Relaxed structures from a DFT study of gaseous BeH2; name: beryllium dihydride

They can include metastable forms and fragments. An ion may have rearranged or come apart. Learned potentials proposed many of the starting structures.

The neutral form of BeH2 (1 Be and 2 H atoms, singlet), relaxed in ωB97X-D3(BJ):
3
pbc="F F F"
Be 0 0 0
H 1.247 -0.128 0.466
H -1.247 0.128 -0.466

The cation of BeH2 (1 Be and 2 H atoms, charge +1, doublet), relaxed in ωB97X-D3(BJ):
3
pbc="F F F"
Be -1.103 -0.174 -0.534
H 0.429 0.424 0.406
H 0.673 -0.25 0.128
